Relaxed surfaces of NiCoP (P-62m)

Miller indices refer to the conventional cell with roughly a = 5.8 Å, c = 3.3 Å. A slab's termination, or an adsorbate's site, needn't be the most stable one. Unless it was free, the lattice is the bulk crystal's, which may come from another functional.

A (11-21) slab (12 Co, 12 Ni and 12 P atoms), relaxed in RPBE with the first 18 atoms held:
36
Lattice="6.7429 0 0 -0.8456 6.6897 0 0 0 21.744" pbc="T T F"
P 0.79 0.896 5.805
Co 5.239 5.943 5.868
Co 2.922 1.388 6.32
Co 1.01 3.073 6.32
Ni 3.532 4.006 6.303
Ni 5.515 1.6 6.739
P 5.829 4.026 6.692
Ni 0.895 5.672 6.739
P 3.263 6.288 6.692
Co 1.021 1.158 8.02
P 2.526 2.865 7.967
Ni 5.21 5.91 8.429
Co 4.693 3.32 8.492
Co 2.705 5.072 8.492
Ni 3.526 0.976 8.839
Ni 0.526 3.62 8.839
P 5.897 1.59 9.07
P 0.838 6.05 9.07
Co 2.715 3.08 10.217
P 4.229 4.797 10.172
Ni 1.001 1.135 10.617
Co 5.254 0.301 10.708
Co -0.36 5.25 10.708
Ni 5.219 2.91 11.03
Ni 2.232 5.542 11.03
P 3.362 1.3 11.278
P 0.868 3.498 11.278
Co 4.408 5 12.497
P 5.894 6.686 12.497
Co 2.137 0.465 12.846
Co 0.193 2.179 12.846
Ni 2.69 3.052 12.893
Ni 4.672 0.9 13.128
Ni 0.307 4.748 13.128
P 5.068 3.121 13.389
P 2.46 5.42 13.389

A (11-21) slab with N added as an adsorbate (12 Co, 1 N, 12 Ni and 12 P atoms), relaxed in RPBE with the first 18 atoms held:
37
Lattice="6.7429 0 0 -0.8456 6.6897 0 0 0 21.744" pbc="T T F"
P 0.79 0.896 5.805
Co 5.239 5.943 5.868
Co 2.922 1.388 6.32
Co 1.01 3.073 6.32
Ni 3.532 4.006 6.303
Ni 5.515 1.6 6.739
P 5.829 4.026 6.692
Ni 0.895 5.672 6.739
P 3.263 6.288 6.692
Co 1.021 1.158 8.02
P 2.526 2.865 7.967
Ni 5.21 5.91 8.429
Co 4.693 3.32 8.492
Co 2.705 5.072 8.492
Ni 3.526 0.976 8.839
Ni 0.526 3.62 8.839
P 5.897 1.59 9.07
P 0.838 6.05 9.07
P 4.219 4.786 10.17
Co 2.716 3.08 10.254
Co 5.252 0.281 10.679
Ni 1.005 1.14 10.661
Co -0.38 5.246 10.679
Ni 5.245 2.907 11.068
Ni 2.226 5.568 11.068
P 3.366 1.259 11.243
P 0.826 3.498 11.243
P 5.886 6.677 12.423
Co 4.411 5.003 12.499
Co 2.144 0.565 12.987
Co 0.291 2.198 12.987
Ni 4.743 0.946 13.077
Ni 2.714 3.079 13.077
Ni 0.344 4.824 13.077
P 5.119 3.171 13.444
P 2.504 5.477 13.444
N 1.688 1.915 14.033

A (11-21) slab with N added as an adsorbate (12 Co, 1 N, 12 Ni and 12 P atoms), relaxed in RPBE with the first 18 atoms held:
37
Lattice="6.7429 0 0 -0.8456 6.6897 0 0 0 21.744" pbc="T T F"
P 5.06 3.111 5.846
P 2.452 5.41 5.846
Ni 4.669 0.888 6.111
Ni 0.296 4.744 6.111
Co 2.132 0.46 6.39
Co 0.189 2.173 6.39
Ni 2.681 3.041 6.354
Co 4.399 4.99 6.75
P 5.886 6.677 6.748
P 3.368 1.271 7.967
P 0.838 3.501 7.967
Ni 5.21 2.886 8.198
Ni 2.21 5.53 8.198
Co 5.235 0.293 8.545
Co -0.366 5.23 8.545
Ni 0.996 1.13 8.608
Co 2.705 3.069 9.017
P 4.21 4.775 9.07
P 5.891 1.587 10.164
P 0.836 6.043 10.164
Ni 3.552 0.962 10.461
Ni 0.509 3.644 10.461
Co 4.704 3.327 10.77
Co 2.711 5.084 10.77
Ni 5.217 5.917 10.811
Co 1.033 1.172 11.201
P 2.515 2.853 11.222
Ni 5.508 1.543 12.478
Ni 0.84 5.658 12.477
P 5.849 4.002 12.573
P 3.237 6.305 12.573
Ni 3.501 3.971 13.008
Co 2.862 1.463 13.073
Co 1.093 3.023 13.073
P 0.687 0.779 13.388
Co 5.178 5.874 13.405
N 2.557 2.9 14.109

A (11-21) slab with O added as an adsorbate (12 Co, 12 Ni, 1 O and 12 P atoms), relaxed in RPBE with the first 18 atoms held:
37
Lattice="6.7429 0 0 -0.8456 6.6897 0 0 0 21.744" pbc="T T F"
P 0.79 0.896 5.805
Co 5.239 5.943 5.868
Co 2.922 1.388 6.32
Co 1.01 3.073 6.32
Ni 3.532 4.006 6.303
Ni 5.515 1.6 6.739
P 5.829 4.026 6.692
Ni 0.895 5.672 6.739
P 3.263 6.288 6.692
Co 1.021 1.158 8.02
P 2.526 2.865 7.967
Ni 5.21 5.91 8.429
Co 4.693 3.32 8.492
Co 2.705 5.072 8.492
Ni 3.526 0.976 8.839
Ni 0.526 3.62 8.839
P 5.897 1.59 9.07
P 0.838 6.05 9.07
P 4.222 4.789 10.163
Co 2.721 3.087 10.273
Co 5.252 0.282 10.677
Ni 1.003 1.137 10.655
Co -0.379 5.246 10.677
Ni 5.262 2.896 11.068
Ni 2.213 5.584 11.068
P 3.364 1.255 11.241
P 0.823 3.495 11.241
P 5.889 6.68 12.427
Co 4.404 4.996 12.483
Co 2.162 0.546 12.968
Co 0.271 2.213 12.968
Ni 4.738 0.928 13.072
Ni 2.749 3.118 13.136
Ni 0.327 4.817 13.072
P 5.115 3.164 13.422
P 2.497 5.472 13.422
O 1.684 1.911 14.111

A (11-21) slab with O added as an adsorbate (12 Co, 12 Ni, 1 O and 12 P atoms), relaxed in RPBE with the first 18 atoms held:
37
Lattice="6.7429 0 0 -0.8456 6.6897 0 0 0 21.744" pbc="T T F"
P 5.06 3.111 5.846
P 2.452 5.41 5.846
Ni 4.669 0.888 6.111
Ni 0.296 4.744 6.111
Co 2.132 0.46 6.39
Co 0.189 2.173 6.39
Ni 2.681 3.041 6.354
Co 4.399 4.99 6.75
P 5.886 6.677 6.748
P 3.368 1.271 7.967
P 0.838 3.501 7.967
Ni 5.21 2.886 8.198
Ni 2.21 5.53 8.198
Co 5.235 0.293 8.545
Co -0.366 5.23 8.545
Ni 0.996 1.13 8.608
Co 2.705 3.069 9.017
P 4.21 4.775 9.07
P 5.899 1.592 10.159
P 0.84 6.051 10.16
Ni 3.575 0.965 10.495
Ni 0.51 3.675 10.504
Co 4.709 3.329 10.76
Co 2.713 5.086 10.764
Ni 5.214 5.93 10.809
Co 1.044 1.184 11.193
P 2.524 2.86 11.234
Ni 5.524 1.552 12.472
P 5.862 4.003 12.547
Ni 0.85 5.675 12.474
P 3.24 6.312 12.547
Ni 3.516 3.962 12.978
Co 2.881 1.452 13.062
Co 1.088 3.043 13.06
P 0.703 0.797 13.389
Co 5.188 5.881 13.389
O 2.578 2.918 14.222
